Relaxed structures: Ti3NbAl12

In Ti3NbAl12, every Ti atom was replaced by Hf or Ta. Each began in the structure of Ti3NbAl12, and the atoms and the lattice relaxed within its symmetry.

Ti3NbAl12 (Im-3m), relaxed in rev-vdW-DF2 (VASP):
{"group": "Im-3m", "cell": {"a": 7.944}, "sites": [["Al", "24h", 0, 0.2515, 0.2515], ["Nb", "2a", 0, 0, 0], ["Ti", "6b", 0, 0, 0.5]]}

Hf3NbAl12 (Im-3m), relaxed in PBEsol (GPAW):
{"group": "Im-3m", "cell": {"a": 8.076}, "sites": [["Al", "24h", 0, 0.2491, 0.2491], ["Hf", "6b", 0, 0, 0.5], ["Nb", "2a", 0, 0, 0]]}

Ta3NbAl12 (Im-3m), relaxed in PBEsol (GPAW):
{"group": "Im-3m", "cell": {"a": 7.946}, "sites": [["Al", "24h", 0, 0.2503, 0.2503], ["Nb", "2a", 0, 0, 0], ["Ta", "6b", 0, 0, 0.5]]}

Ta3NbAl12 (Im-3m), relaxed in rev-vdW-DF2 (VASP):
{"group": "Im-3m", "cell": {"a": 7.975}, "sites": [["Al", "24h", 0, 0.2505, 0.2505], ["Nb", "2a", 0, 0, 0], ["Ta", "6b", 0, 0, 0.5]]}

Hf3NbAl12 (Im-3m), held on the lattice of Ti3NbAl12, relaxed in r2SCAN (VASP):
{"group": "Im-3m", "cell": {"a": 7.917}, "sites": [["Al", "24h", 0, 0.2493, 0.2493], ["Hf", "6b", 0, 0, 0.5], ["Nb", "2a", 0, 0, 0]]}

Hf3NbAl12 (Im-3m), held on the lattice of Ti3NbAl12, relaxed in PBEsol (GPAW):
{"group": "Im-3m", "cell": {"a": 7.914}, "sites": [["Al", "24h", 0, 0.2492, 0.2492], ["Hf", "6b", 0, 0, 0.5], ["Nb", "2a", 0, 0, 0]]}
